Relaxed structures: amorphous SiO2/HfO2 with an oxide layer of 75% Ho and 25% Y

Each slab has the added oxide between SiO2 below and HfO2 above. Learned potentials melted, quenched and relaxed it. DFT then relaxed only its middle, for up to 12 steps.

A slab (Hf24Ho6O108Si24Y2), relaxed in r2SCAN:
164
Lattice="10.5 0 0 0 10.5 0 0 0 29" pbc="T T F"
O 5.556 5.339 5.161
O 2.915 6.08 5.188
O 3.831 10.454 5.201
O 4.749 7.971 5.282
O 6.627 9.704 5.305
O 1.243 9.675 5.436
O 7.293 3.114 5.714
Si 4.431 6.442 5.667
O 9.223 9.119 5.704
Si 5.069 9.499 5.741
O 1.045 4.351 5.822
O 0.517 7.113 5.82
Si 2.395 0.167 5.999
O 1.891 1.73 6.054
O 9.864 2.401 6.125
Si 1.555 5.878 6.078
Si 6.113 4.17 6.16
Si 0.204 8.68 6.212
Si 7.862 9.688 6.382
Si 0.844 2.901 6.558
O 4.822 3.277 6.632
Si 8.362 2.306 6.691
O 8.015 0.734 6.87
O 4.457 6.346 7.281
O 5.171 9.845 7.34
O 6.718 4.893 7.499
O 2.683 10.059 7.486
O 7.599 8.615 7.597
O 1.917 5.953 7.659
O 0.293 8.938 7.819
Si 4.509 2.993 8.212
O 8.348 3.036 8.162
O 0.941 3.118 8.172
Si 3.371 5.82 8.344
Si 4.021 10.445 8.321
O 3.85 1.557 8.411
Si 7.117 3.914 8.742
O 3.652 4.265 8.761
O 5.887 2.919 9.056
O 0.601 0.722 9.226
Si 7.943 8.618 9.231
Si 0.317 9.635 9.251
O 8.357 7.053 9.435
O 3.351 6.913 9.537
Si 0.87 2.278 9.567
O 3.912 9.59 9.692
O 9.293 9.449 9.788
O 7.467 4.676 10.095
O 1.424 8.821 10.1
Si 2.97 8.345 10.2
O 6.906 9.177 10.32
O 2.227 2.401 10.453
O 10.185 2.918 10.468
Si 8.29 5.967 10.603
O 9.748 5.488 11.086
Si 10.244 4.04 11.656
O 7.471 6.63 11.828
O 3.198 8.069 11.757
Si 2.469 3.069 11.922
O 3.922 3.715 12.139
O 1.305 4.22 12.093
Ho 7.606 9.773 12.29
O 9.316 3.563 12.86
O 5.013 6.534 12.962
O 2.186 1.945 13.07
Si 3.748 7.55 13.148
O 9.405 0.03 13.237
Si 6.653 6.688 13.207
O 6.822 0.92 13.492
O 7.064 8.169 13.763
Ho 4.827 4.101 13.93
O 4.127 8.89 13.987
O 6.849 5.343 14.075
O 2.615 6.873 14.121
Y 8.784 2.293 14.37
O 4.437 1.918 14.496
O 0.685 9.096 14.716
Si 10.158 10.336 14.662
Si 5.945 1.383 14.789
O 0.415 1.291 14.963
Hf 2.408 1.941 14.996
O 6.64 2.868 15.135
O 2.874 3.938 15.157
Hf 2.574 8.892 15.22
O 8.983 10.336 15.806
O 2.917 0.171 15.94
O 5.951 0.206 15.9
Y 1.95 5.699 15.937
O 9.244 3.758 16.025
Ho 7.04 8.691 15.985
Ho 7.403 5.126 16.179
O 5.719 6.901 16.158
O 8.621 6.876 16.335
O 2.921 7.656 16.702
Ho 4.406 0.337 17.646
O 3.081 2.218 17.713
O 3.212 5.235 17.742
O 0.543 5.504 17.716
O 0.49 1.906 17.82
Hf 4.564 6.979 17.797
Hf 9.833 3.592 17.926
O 5.779 5.136 17.918
O 5.458 8.852 17.895
O 8.143 8.859 17.883
O 5.647 2.074 17.986
O 0.304 8.736 17.96
Ho 9.518 0.163 18.071
Hf 9.43 7.174 18.148
Hf 4.345 3.614 18.419
O 8.464 5.093 18.379
O 8.433 2.292 18.46
O 2.756 10.458 19.094
O 2.849 7.243 19.349
Hf 1.757 1.818 19.358
Hf 6.861 1.724 19.536
Hf 1.76 5.458 19.45
Hf 1.603 8.851 19.485
Hf 6.841 8.934 19.463
Hf 6.917 5.513 19.58
O 8.026 0.068 19.681
O 8.065 7.21 19.703
O 0.369 3.705 19.824
O 2.951 3.662 19.842
O 5.539 7.034 19.808
O 5.523 0.136 19.907
O 0.383 0.169 19.943
O 0.328 7.01 19.945
O 5.835 3.648 19.997
O 1.502 1.872 21.594
O 6.752 1.872 21.592
O 1.503 5.373 21.596
O 6.753 5.374 21.594
O 1.506 8.867 21.599
O 6.754 8.87 21.595
O 4.226 1.88 21.788
O 9.475 1.871 21.786
O 4.224 5.383 21.79
O 9.476 5.375 21.79
O 4.226 8.878 21.789
O 9.477 8.872 21.789
Hf 0.091 0.123 22.076
Hf 5.341 0.128 22.075
Hf 0.09 3.624 22.076
Hf 5.34 3.631 22.076
Hf 0.094 7.124 22.081
Hf 5.343 7.129 22.078
Hf 2.755 1.879 23.178
Hf 8.003 1.872 23.176
Hf 2.755 5.379 23.182
Hf 8.006 5.373 23.179
Hf 2.758 8.877 23.183
Hf 8.006 8.872 23.179
O 6.709 3.627 23.55
O 1.46 0.129 23.551
O 3.901 0.13 23.6
O 6.708 0.127 23.55
O 9.15 0.122 23.601
O 1.459 3.629 23.552
O 3.901 3.63 23.602
O 9.15 3.621 23.599
O 1.464 7.123 23.557
O 3.907 7.131 23.609
O 6.713 7.124 23.552
O 9.155 7.124 23.607

A slab (Hf24Ho6O108Si24Y2), relaxed in r2SCAN:
164
Lattice="10.5 0 0 0 10.5 0 0 0 29" pbc="T T F"
O 7.792 6.409 5.276
O 9.318 0.576 5.389
O 6.5 4.325 5.428
O 5.131 6.697 5.383
O 0.735 9.336 5.413
O 4.4 3.028 5.466
O 9.634 3.344 5.559
O 7.236 1.981 5.714
O 1.735 3.892 5.651
O 2.828 7.731 5.673
O 10.344 5.91 5.766
Si 6.416 5.857 5.85
Si 8.843 1.992 6.049
Si 5.953 2.95 6.03
O 9.013 8.357 6.029
Si 9.833 9.723 6.125
Si 0.259 4.372 6.17
Si 9.035 6.769 6.231
Si 2.049 9.017 6.27
Si 3.193 3.701 6.379
O 2.794 10.474 6.378
Si 3.943 6.858 6.486
O 3.531 5.275 6.86
O 3.059 2.506 7.501
O 6.294 5.914 7.479
O 9.304 1.963 7.618
O 5.747 2.725 7.619
Si 2.815 0.906 7.731
O 4.352 7.884 7.722
O 9.842 10.011 7.725
O 0.318 4.396 7.797
O 8.743 6.346 7.804
O 1.593 8.544 7.753
O 1.346 0.961 8.421
Si 10.226 0.905 8.452
O 3.918 0.04 8.616
Si 7.461 5.685 8.581
Si 2.852 7.843 8.656
O 2.157 6.35 8.838
O 7.516 4.09 8.898
Si 1.125 5.093 9.02
Si 6.309 2.977 9.109
O 1.903 3.723 9.422
O 7.362 6.695 9.843
O 6.451 1.604 9.887
O 9.708 0.77 9.976
O 5.151 3.765 9.993
O 3.348 8.273 10.174
O 0.191 5.474 10.302
Ho 4.686 0.547 10.515
O 4.876 6.193 10.79
Si 2.138 3.256 10.906
O 5.885 8.643 10.934
O 8.58 8.944 10.901
Si 7.386 7.848 10.959
O 2.801 1.831 11.13
Si 4.686 4.658 11.222
Si 4.492 7.697 11.201
Si 9.522 10.283 11.249
O 3.069 4.492 11.443
O 0.831 3.465 11.902
Si 0.267 5.088 11.889
O 0.434 10.05 11.964
O 8.656 0.646 12.335
O 9.264 5.182 12.441
O 7.372 7.01 12.353
O 3.628 10.326 12.484
O 5.993 0.817 12.716
O 5.066 4.252 12.726
O 1.262 5.903 12.815
O 4.262 7.793 12.778
Y 1.838 0.809 12.952
Si 8.091 5.887 13.269
Si 7.468 0.533 13.373
Ho 2.873 4.865 13.699
Hf 4.966 9.565 13.678
O 7.259 4.666 13.939
O 7.192 9.51 13.958
Ho 5.509 2.675 14.184
O 3.23 2.653 14.262
O 7.664 1.579 14.598
O 8.427 6.7 14.673
O 5.033 0.543 15.155
O 5.501 8.048 15.213
O 3.219 9.138 15.247
O 0.873 0.781 15.321
O 1.342 4.322 15.287
O 3.317 6.36 15.396
Si 3.988 7.769 15.743
Hf 7.746 8.432 15.699
O 5.63 4.091 15.911
Hf 7.424 5.067 15.924
O 9.403 9.502 16.024
Ho 9.215 1.339 16.161
Y 2.241 2.424 16.244
O 8.815 3.745 16.323
Hf 1.733 5.603 16.639
Hf 1.093 9.597 16.617
O 1.109 7.616 16.902
Hf 4.655 10.296 16.913
O 7.524 6.867 16.997
O 6.692 9.546 17.177
O 4.328 2.012 17.328
O 3.048 4.323 17.407
O 4.048 8.117 17.362
O 2.715 0.189 17.503
O 0.134 2.361 17.563
Hf 5.038 3.935 17.879
O 7.076 4.455 18.065
O 0.434 5.288 18.071
Hf 9.263 4.136 18.327
O 8.491 0.734 18.368
O 0.346 9.969 18.385
O 4.813 5.728 18.828
O 5.179 0.096 18.969
Ho 10.455 7.327 18.996
Ho 7.018 6.463 19.141
Hf 7.196 9.971 19.087
Hf 10.478 1.289 19.235
Hf 3.702 1.448 19.278
Hf 3.828 7.347 19.254
O 8.957 5.741 19.441
O 1.843 2.151 19.626
O 8.487 8.434 19.555
O 5.014 2.905 19.662
O 1.958 7.892 19.717
O 5.536 8.174 19.748
O 9.152 2.81 19.765
O 0.114 1.535 21.369
O 3.611 1.536 21.369
O 7.112 1.537 21.371
O 0.114 6.787 21.361
O 3.614 6.787 21.361
O 7.115 6.787 21.363
O 0.114 4.062 21.559
O 3.611 4.062 21.556
O 7.112 4.063 21.559
O 0.113 9.314 21.559
O 3.619 9.315 21.558
O 7.117 9.316 21.555
Hf 5.361 2.947 21.849
Hf 1.866 8.199 21.842
Hf 5.367 8.199 21.842
Hf 8.864 8.198 21.845
Hf 1.862 2.945 21.851
Hf 8.862 2.947 21.85
Hf 0.115 5.534 22.946
Hf 3.613 5.535 22.945
Hf 7.114 5.535 22.946
Hf 0.114 0.282 22.953
Hf 3.616 0.282 22.952
Hf 7.115 0.283 22.952
O 1.861 1.575 23.327
O 5.359 1.579 23.325
O 8.866 1.577 23.325
O 1.862 6.827 23.314
O 5.364 6.83 23.316
O 8.866 6.828 23.318
O 1.864 4.385 23.376
O 5.361 4.389 23.37
O 8.863 4.387 23.374
O 1.867 9.633 23.372
O 5.369 9.636 23.374
O 8.862 9.634 23.377

A slab (Hf24Ho6O108Si24Y2), relaxed in r2SCAN:
164
Lattice="10.5 0 0 0 10.5 0 0 0 29" pbc="T T F"
O 3.676 7.601 5.2
O 3.082 10.198 5.333
O 5.307 5.463 5.415
O 2.122 2.226 5.496
O 2.661 4.949 5.49
O 0.123 4.007 5.691
O 5.762 9.239 5.706
Si 3.829 6.07 5.797
O 0.396 0.261 5.924
O 7.866 4.524 5.948
O 7.292 7.121 5.94
Si 4.127 9.036 5.878
O 8.884 2.026 6.049
O 8.358 9.813 6.003
Si 1.979 0.696 6.072
Si 1.704 3.715 6.053
Si 6.698 5.622 6.295
Si 9.169 3.607 6.373
Si 7.172 8.71 6.372
Si 9.377 0.523 6.502
O 3.804 6.419 7.379
O 4.008 9.13 7.495
O 2.336 0.606 7.667
O 1.901 3.538 7.655
O 6.119 5.39 7.847
O 9.402 3.874 7.959
O 7.287 8.563 8.006
O 9.405 0.626 8.129
O 8.967 6.445 8.242
Si 3.455 10.267 8.491
Si 4.685 5.792 8.57
Si 9.754 5.168 8.864
O 0.86 5.498 8.916
Si 8.414 7.812 8.917
O 4.608 0.813 9.013
Si 2.061 4.377 9.03
O 3.663 4.666 9.071
O 9.647 8.867 9.19
O 2.799 9.369 9.649
Si 9.695 10.443 9.552
O 5.079 6.678 9.838
O 0.656 0.339 10.094
O 9.195 4.707 10.316
O 7.943 7.513 10.448
O 1.989 3.761 10.549
Si 4.426 1.254 10.587
O 8.698 0.495 10.75
O 4.496 2.839 10.808
Si 1.943 10.15 10.768
O 6.59 4.831 11.092
O 2.959 0.86 11.194
Si 5.417 5.981 11.264
O 5.54 0.494 11.487
Si 3.35 3.791 11.478
Si 8.123 4.402 11.472
O 4.048 5.238 11.751
O 1.619 9.191 11.98
O 8.314 2.849 12.072
Si 8.74 1.23 12.22
O 5.75 7.172 12.296
Y 7.962 7.485 12.604
O 8.458 5.318 12.761
O 2.949 3.291 12.969
Si 5.853 0.76 13.058
O 10.055 0.927 13.07
O 7.488 0.595 13.161
O 5.313 2.228 13.469
O 9.773 8.382 13.775
Ho 0.959 9.882 13.757
Si 3.87 2.655 14.136
Ho 4.714 8.058 14.065
O 5.192 10.182 14.054
Ho 8.614 4.035 14.633
O 6.904 8.213 14.638
O 3.097 1.429 14.81
O 5.475 6.087 14.764
O 2.757 9.116 14.774
O 0.161 3.626 15
O 8.651 6.348 15.128
Si 9.747 7.563 15.198
O 4.277 3.718 15.285
O 2.989 5.949 15.534
O 0.697 6.927 15.471
O 8.421 2.016 15.642
Si 4.436 5.256 15.689
Ho 7.603 10.158 15.687
Hf 4.029 0.121 16.075
O 5.986 1.093 16.12
O 7.179 4.348 16.242
Hf 1.111 4.95 16.152
Hf 6.917 6.711 16.208
O 9.401 8.644 16.336
Y 2.372 7.922 16.646
O 4.453 8.63 16.559
Ho 10.324 2.074 16.715
O 1.74 3.22 17.086
O 5.126 5.619 17.111
O 2.188 10.484 17.123
Hf 6.97 2.586 17.177
O 9.933 4.97 17.151
O 6.857 8.621 17.213
O 8.804 0.274 17.654
O 4.791 0.264 18.044
O 1.931 5.716 17.99
O 7.737 6.473 18.058
O 8.813 2.935 18.224
O 5.236 3.158 18.265
Ho 8.737 8.51 18.531
Hf 5.311 8.837 18.643
O 1.67 8.371 18.655
O 0.468 1.703 18.911
Hf 8.91 5.046 18.884
Hf 1.84 3.345 19.029
Hf 5.205 5.177 19.133
O 4.609 7.082 19.123
Hf 1.799 10.434 19.128
O 6.994 1.566 19.252
O 9.979 6.84 19.326
Hf 8.969 1.143 19.405
O 2.978 1.752 19.447
Hf 4.996 1.538 19.504
Hf 1.374 6.667 19.573
O 0.218 4.365 19.813
O 3.455 4.405 19.826
O 7.025 4.537 19.774
O 6.976 9.262 19.756
O 3.578 9.624 19.85
O 10.306 9.852 19.766
O 1.735 0.407 21.414
O 5.235 0.409 21.408
O 8.726 0.409 21.41
O 1.737 5.658 21.418
O 5.239 5.661 21.42
O 8.728 5.659 21.422
O 1.739 3.13 21.607
O 5.236 3.132 21.612
O 8.734 3.133 21.61
O 1.738 8.379 21.61
O 5.241 8.379 21.613
O 8.737 8.379 21.61
Hf 3.488 4.246 21.901
Hf 6.985 4.249 21.904
Hf 10.487 4.246 21.899
Hf 3.49 9.493 21.894
Hf 6.987 9.495 21.894
Hf 10.487 9.494 21.895
Hf 1.737 1.657 22.997
Hf 5.235 1.655 22.997
Hf 8.733 1.658 22.996
Hf 1.738 6.909 23.002
Hf 5.239 6.908 23.006
Hf 8.736 6.91 23.006
O 3.489 0.359 23.367
O 6.982 0.362 23.368
O 10.479 0.362 23.367
O 3.484 2.801 23.426
O 6.985 2.804 23.426
O 10.488 2.802 23.419
O 3.487 5.612 23.376
O 6.984 5.612 23.384
O 10.488 5.612 23.374
O 3.488 8.054 23.424
O 6.99 8.057 23.428
O 10.488 8.055 23.424

A slab (Hf24Ho6O108Si24Y2), relaxed in r2SCAN:
164
Lattice="10.5 0 0 0 10.5 0 0 0 29" pbc="T T F"
O 2.317 4.683 5.076
O 10.159 4.002 5.238
O 4.77 3.497 5.269
O 4.715 6.122 5.347
O 7.372 3.883 5.628
Si 3.841 4.795 5.668
O 1.594 2.268 5.85
Si 1.159 3.825 5.865
O 6.919 7.622 5.88
O 6.469 1.469 6.102
O 2.811 0.039 6.222
Si 6.066 3.047 6.152
Si 8.874 3.632 6.19
O 8.157 9.908 6.223
Si 5.41 7.195 6.357
O 4.389 8.449 6.425
O 8.982 2.022 6.483
O 9.612 7.793 6.637
Si 7.846 0.887 6.779
Si 8.081 8.376 6.764
Si 2.26 1.358 6.999
Si 3.17 9.232 7.116
O 3.602 4.779 7.268
O 1.856 8.238 7.282
O 1.033 4.197 7.451
O 8.996 4.578 7.513
O 5.712 3.369 7.724
O 3.384 2.216 7.811
Si 0.318 7.854 7.758
O 5.585 6.609 7.872
O 1.217 0.791 8.101
Si 4.162 3.597 8.21
O 7.567 8.204 8.323
O 7.768 0.681 8.365
Si 10.361 4.846 8.365
O 0.245 6.421 8.531
O 3.718 9.927 8.492
O 10.392 9.069 8.734
Si 6.384 7.355 9.049
Si 0.452 10.482 9.234
O 9.876 1.026 9.784
O 4.093 3.804 9.797
O 10.486 4.237 9.803
Si 8.274 0.806 9.9
O 5.367 8.367 9.911
Si 4.617 9.854 9.852
O 5.484 0.651 10.086
O 6.803 6.174 10.062
O 1.423 10.076 10.434
O 7.809 2.196 10.669
O 8.134 9.913 10.713
O 2.954 1.723 11.112
Ho 1.512 3.487 11.063
Y 5.096 2.419 11.227
O 3.689 9.714 11.313
Si 2.379 0.277 11.49
Si 7.427 6.008 11.556
O 8.324 7.335 11.734
O 8.049 4.543 11.783
Si 8.678 3.006 11.898
O 10.252 2.952 12.047
Si 8.01 8.951 12.033
O 2.809 4.474 12.464
Ho 4.741 8.021 12.488
O 6.479 9.083 12.469
O 6.089 6.1 12.567
O 1.514 0.489 12.816
O 8.105 2.186 13.155
O 9.087 9.303 13.167
O 5.488 2.114 13.444
O 3 7.002 13.49
Si 3.019 5.39 13.74
Si 6.93 1.75 14.16
Si 5.93 6.032 14.281
Si 1.314 0.646 14.415
O 4.556 5.045 14.426
O 5.487 7.551 14.561
O 7.131 0.197 14.653
O 1.916 5.226 14.927
O 7.224 5.438 14.948
O 1.903 9.722 14.93
O 10.272 0.773 14.973
Hf 8.981 9.668 15.092
O 2.23 1.707 15.202
O 7.047 2.706 15.458
Ho 2.026 7.605 15.561
Ho 4.721 3.034 15.79
O 10.346 8.204 15.813
O 9.894 3.357 15.878
Ho 5.824 9.393 16.042
O 4.696 0.89 16.213
O 7.8 8.406 16.163
O 3.701 8.777 16.334
Hf 7.962 4.318 16.54
Hf 2.929 0.101 16.585
Hf 1.047 4.468 16.631
O 8.521 0.248 17.045
Hf 9.932 1.669 17.015
O 9.811 5.556 16.991
O 3.009 3.55 17.151
O 6.024 4.03 17.244
Hf 9.172 7.436 17.285
O 0.96 0.28 17.38
O 1.921 6.303 17.458
O 7.465 6.335 17.756
O 0.754 3.018 18.053
O 8.473 3.04 18.146
O 6.07 9.906 18.175
O 3.088 10.156 18.616
O 9.68 8.785 18.719
Hf 8.066 10.113 19.021
Y 6.271 3.092 19.145
O 4.51 7.508 19.058
Hf 2.862 3.218 19.151
O 9.717 0.901 19.29
O 4.418 1.834 19.282
Hf 2.821 6.497 19.301
Hf 6.274 6.613 19.312
Hf 1.006 10.107 19.269
O 4.131 4.801 19.361
Hf 4.798 10.402 19.593
Ho 10.018 3.012 19.809
O 1.586 4.714 19.927
O 1.746 8.246 19.905
O 7.111 8.342 19.924
O 6.887 1.063 19.957
O 1.646 1.479 19.986
O 6.988 4.881 20.021
O 3.198 3.062 21.565
O 8.449 3.059 21.568
O 3.193 6.569 21.563
O 8.445 6.558 21.567
O 3.2 10.061 21.561
O 8.451 10.054 21.569
O 0.673 3.062 21.757
O 5.925 3.061 21.762
O 0.669 6.563 21.756
O 5.92 6.561 21.759
O 0.674 10.061 21.756
O 5.925 10.06 21.761
Hf 1.79 1.311 22.046
Hf 1.787 4.814 22.047
Hf 1.789 8.312 22.045
Hf 7.04 1.31 22.054
Hf 7.037 4.812 22.053
Hf 7.039 8.31 22.052
Hf 4.453 3.06 23.149
Hf 9.705 3.059 23.149
Hf 4.45 6.562 23.147
Hf 9.703 6.56 23.149
Hf 4.453 10.059 23.146
Hf 9.708 10.057 23.148
O 3.161 1.313 23.518
O 8.414 1.312 23.524
O 3.158 4.816 23.518
O 8.412 4.812 23.523
O 3.16 8.317 23.518
O 8.412 8.309 23.525
O 0.354 1.309 23.569
O 5.602 1.31 23.575
O 0.352 4.811 23.572
O 5.598 4.811 23.575
O 0.354 8.311 23.572
O 5.601 8.308 23.574

A slab (Hf24Ho6O108Si24Y2), relaxed in r2SCAN:
164
Lattice="10.5 0 0 0 10.5 0 0 0 29" pbc="T T F"
O 1.498 8.148 5.141
O 9.318 9.075 5.242
O 4.139 8.991 5.27
O 6.758 9.815 5.51
O 3.448 6.298 5.561
Si 2.994 7.885 5.744
Si 0.307 8.926 5.932
O 0.81 10.486 6.035
Si 5.265 9.789 6.196
Si 8.231 9.89 6.169
O 5.073 0.924 6.371
O 8.931 0.849 6.56
O 4.364 3.748 6.601
O 0.397 2.699 6.813
Si 3.603 5.219 6.821
Si 0.012 1.104 6.923
Si 4.455 2.186 7.208
O 2.082 4.79 7.252
O 2.952 1.601 7.406
O 2.825 8.132 7.351
O 10.45 8.149 7.35
O 5.263 8.869 7.574
O 8.076 9.159 7.602
Si 1.056 3.74 7.922
O 4.382 6.175 7.929
O 8.307 6.559 8.021
Si 4.171 7.804 8.21
Si 9.045 8.014 8.18
O 0.596 0.721 8.421
O 5.297 2.321 8.607
Si 2.056 1.378 8.739
O 6.665 4.502 8.722
O 10.365 4.466 8.728
O 1.781 2.923 9.14
Si 7.459 5.809 9.229
Si 5.667 3.588 9.634
O 9.181 8.295 9.746
O 4.006 7.634 9.819
O 3.06 0.734 9.895
O 4.486 4.714 10.041
O 6.333 6.655 10.076
Si 10.092 5.066 10.17
O 0.46 6.438 10.266
O 8.536 5.401 10.353
Si 4.784 6.285 10.44
Si 10.252 7.794 10.833
O 0.803 9.054 10.939
O 6.247 3.097 11.036
Si 3.882 0.531 11.301
O 10.402 3.936 11.268
O 5.404 10.427 11.328
O 4.379 6.339 12.043
O 2.042 5.091 12.147
O 2.925 10.084 12.18
O 8.127 10.245 12.198
O 4.03 1.844 12.276
O 9.672 7.457 12.274
Si 1.642 9.166 12.293
Si 0.906 4.004 12.498
Si 6.573 10.33 12.501
O 2.146 7.659 12.646
O 1.662 2.609 12.709
Si 2.937 6.246 12.782
Ho 6.05 3.113 13.139
O 6.41 8.864 13.333
Si 3.074 2.446 13.491
Y 8.984 8.838 13.646
O 6.331 0.987 13.654
O 0.782 9.505 13.652
O 0.093 4.273 13.864
O 4.023 3.66 13.984
O 7.918 3.986 13.979
O 2.852 6.138 14.4
Si 9.342 3.53 14.605
Si 5.564 8.379 14.647
O 3.993 8.713 14.601
O 2.679 1.479 14.732
O 9.486 1.929 14.809
O 5.939 6.841 14.934
Ho 1.804 7.998 14.999
O 9.156 7.383 15.444
O 9.437 9.914 15.684
Ho 4.179 0.275 15.805
Ho 0.689 0.748 15.764
Y 7.652 0.78 15.789
Ho 4.338 5.612 15.843
Ho 7.723 5.704 15.835
O 5.991 4.354 15.947
O 6.092 9.363 15.873
O 9.363 4.187 16.093
O 5.764 1.715 16.16
O 2.256 9.74 16.177
O 0.949 7.558 17.043
Hf 9.4 8.412 17.188
Hf 5.845 3.119 17.544
O 4.249 7.286 17.488
O 7.467 7.299 17.518
O 0.71 2.113 17.576
O 7.879 2.122 17.565
O 3.811 2.045 17.67
O 3.998 4.58 17.775
O 7.724 9.91 17.807
O 7.644 4.673 17.921
O 0.449 9.907 17.906
O 4.205 9.894 17.897
O 0.719 4.668 17.98
Hf 9.41 3.551 18.09
Hf 5.966 8.702 18.062
Hf 2.304 8.825 18.065
Hf 2.329 3.357 18.318
O 9.511 7.249 18.99
Hf 7.73 0.812 19.333
O 5.896 1.964 19.3
Hf 0.642 6.133 19.344
Hf 4.197 6.052 19.299
Hf 7.589 6.104 19.329
Hf 0.516 0.797 19.386
Hf 4.154 0.873 19.365
O 2.359 7.248 19.373
O 9.429 2.1 19.532
O 5.876 7.324 19.533
O 2.321 2.007 19.735
O 2.356 10.002 19.745
O 2.467 4.749 19.841
O 5.845 4.833 19.774
O 9.377 4.82 19.804
O 5.94 9.991 19.762
O 9.357 10.114 19.909
O 0.638 0.695 21.466
O 4.123 0.687 21.461
O 7.643 0.689 21.466
O 0.64 5.944 21.461
O 4.139 5.94 21.464
O 7.621 5.943 21.466
O 4.132 3.411 21.648
O 0.633 3.421 21.664
O 7.628 3.417 21.654
O 0.638 8.667 21.653
O 4.136 8.663 21.655
O 7.64 8.667 21.663
Hf 2.386 4.534 21.945
Hf 5.878 4.536 21.949
Hf 9.38 4.532 21.947
Hf 2.387 9.785 21.947
Hf 5.886 9.778 21.945
Hf 9.39 9.786 21.953
Hf 0.634 1.948 23.05
Hf 4.13 1.947 23.042
Hf 7.631 1.95 23.044
Hf 0.638 7.2 23.044
Hf 4.135 7.196 23.048
Hf 7.634 7.196 23.05
O 2.382 0.656 23.422
O 5.881 0.656 23.409
O 9.388 0.658 23.424
O 2.388 5.907 23.416
O 5.88 5.904 23.427
O 9.383 5.907 23.413
O 2.388 3.099 23.473
O 5.878 3.097 23.473
O 9.376 3.097 23.472
O 2.385 8.349 23.474
O 5.885 8.346 23.475
O 9.39 8.347 23.476

A slab (Hf24Ho6O108Si24Y2), relaxed in r2SCAN:
164
Lattice="10.5 0 0 0 10.5 0 0 0 29" pbc="T T F"
O 9.98 6.447 5.07
O 8.835 9.25 5.091
O 1.002 4.284 5.416
O 8.344 1.584 5.497
Si 9.176 7.733 5.709
O 3.7 4.014 5.834
O 8.813 4.104 5.812
O 4.013 0.08 5.872
O 2.123 1.965 5.937
Si 10.143 5.045 5.911
O 7.734 7.048 5.901
O 5.351 8.254 5.864
Si 8.335 0.041 6.02
O 6.27 3.27 6.082
Si 2.203 3.553 6.242
Si 7.845 2.907 6.333
O 1.362 9.98 6.296
O 6.756 10.362 6.359
Si 2.582 0.539 6.524
O 5.545 5.747 6.452
Si 5.262 9.753 6.488
Si 6.294 7.138 6.582
Si 5.084 4.227 6.65
O 10.095 8.07 7.005
O 9.394 0.018 7.275
Si 0.196 9.522 7.361
O 10.331 5.324 7.513
O 1.98 3.914 7.83
O 7.871 2.614 7.948
O 2.798 0.661 8.123
O 6.611 7.559 8.129
O 4.989 9.603 8.075
O 4.756 4.007 8.22
Si 0.583 4.335 8.56
O 10.26 2.956 8.732
O 0.914 9.46 8.809
Si 6.206 8.945 8.995
Si 8.749 2.95 9.302
O 7.58 9.798 9.346
Si 2.008 0.004 9.364
Si 4.61 3.212 9.697
O 0.93 4.982 9.94
O 4.821 1.533 10.002
O 8.478 1.674 10.244
O 8.619 4.267 10.244
O 3.148 3.555 10.287
O 3.155 9.859 10.251
O 1.13 0.849 10.427
O 5.53 9.216 10.457
Si 8.151 0.159 10.61
O 5.654 4.02 10.62
Si 4.546 0.018 10.711
Si 2.282 4.822 10.824
O 2.792 6.326 10.908
O 9.479 9.929 11.173
Si 0.423 0.018 11.649
Si 8.862 5.019 11.761
O 9.792 6.324 11.797
O 7.223 0.368 12
Si 6.039 4.4 12.146
O 7.283 5.414 12.152
O 4.427 0.146 12.319
O 1.674 4.529 12.279
Ho 1.3 6.954 12.263
O 1.178 9.249 12.367
O 6.553 2.959 12.745
O 0.374 1.104 12.832
O 9.357 3.937 12.854
O 4.8 4.902 13.049
Si 7.114 1.551 13.14
Y 0.665 3.14 13.592
Si 4.771 10.31 13.87
O 2.783 6.542 14.002
O 5.941 0.964 14.216
O 8.302 1.399 14.177
Si 3.686 5.172 14.221
O 5.495 8.942 14.323
Ho 1.317 10.322 14.411
O 2.792 3.843 14.524
Ho 7.657 9.485 14.472
O 3.451 0.189 14.743
O 9.295 8.155 14.826
O 1.143 1.676 15.357
O 4.458 5.568 15.658
Y 3.167 2.217 15.941
O 1.409 8.86 16.018
Ho 7.08 1.937 16.143
Ho 3.167 7.338 16.143
O 5.193 3.013 16.204
Hf 10.358 7.626 16.337
O 7.894 10.338 16.302
O 1.279 6.173 16.446
Hf 5.029 4.587 17.494
O 7.144 3.511 17.693
O 2.938 3.648 17.666
O 9.954 8.943 17.832
O 3.279 0.987 17.945
O 9.674 6.46 17.93
O 3.416 8.824 17.869
O 10.153 3.908 18.022
O 3.361 6.142 18.041
O 6.483 0.985 18.066
O 9.95 1.013 18.108
O 6.56 5.969 18.061
O 6.482 8.902 18.092
Ho 1.351 10.202 18.125
Hf 1.458 4.967 18.202
Hf 8.282 10.16 18.319
Hf 8.385 4.92 18.492
Hf 4.882 10.095 18.544
O 4.936 3.467 19.275
Hf 3.135 2.353 19.507
Hf 10.188 2.375 19.546
Hf 6.66 2.357 19.592
Hf 6.516 7.446 19.576
Hf 3.197 7.504 19.582
Hf 10.061 7.654 19.604
O 1.359 8.637 19.598
O 1.46 3.493 19.718
O 8.347 8.706 19.791
O 8.388 3.492 19.918
O 1.312 6.157 19.87
O 8.237 0.938 20.006
O 1.404 1.001 19.962
O 4.818 8.777 20.01
O 4.843 1.007 20.064
O 8.319 6.199 20.075
O 4.864 6.281 20.114
O 3.091 2.116 21.684
O 6.596 2.12 21.686
O 10.093 2.117 21.681
O 3.106 7.369 21.692
O 6.602 7.371 21.697
O 10.097 7.366 21.693
O 3.097 4.846 21.879
O 6.597 4.847 21.886
O 10.098 4.845 21.88
O 3.097 10.093 21.882
O 6.598 10.097 21.888
O 10.098 10.092 21.875
Hf 1.346 0.711 22.166
Hf 4.846 0.712 22.172
Hf 8.349 0.712 22.169
Hf 1.348 5.962 22.174
Hf 4.849 5.963 22.178
Hf 8.349 5.965 22.179
Hf 3.094 3.376 23.265
Hf 6.596 3.377 23.27
Hf 10.095 3.375 23.264
Hf 3.099 8.628 23.273
Hf 6.599 8.629 23.277
Hf 10.1 8.63 23.271
O 1.344 2.086 23.634
O 4.845 2.086 23.64
O 8.346 2.087 23.638
O 1.351 7.337 23.643
O 4.849 7.339 23.648
O 1.346 4.526 23.695
O 4.843 4.525 23.701
O 8.348 4.527 23.699
O 8.349 7.338 23.651
O 1.346 9.779 23.697
O 4.846 9.779 23.702
O 8.352 9.78 23.699
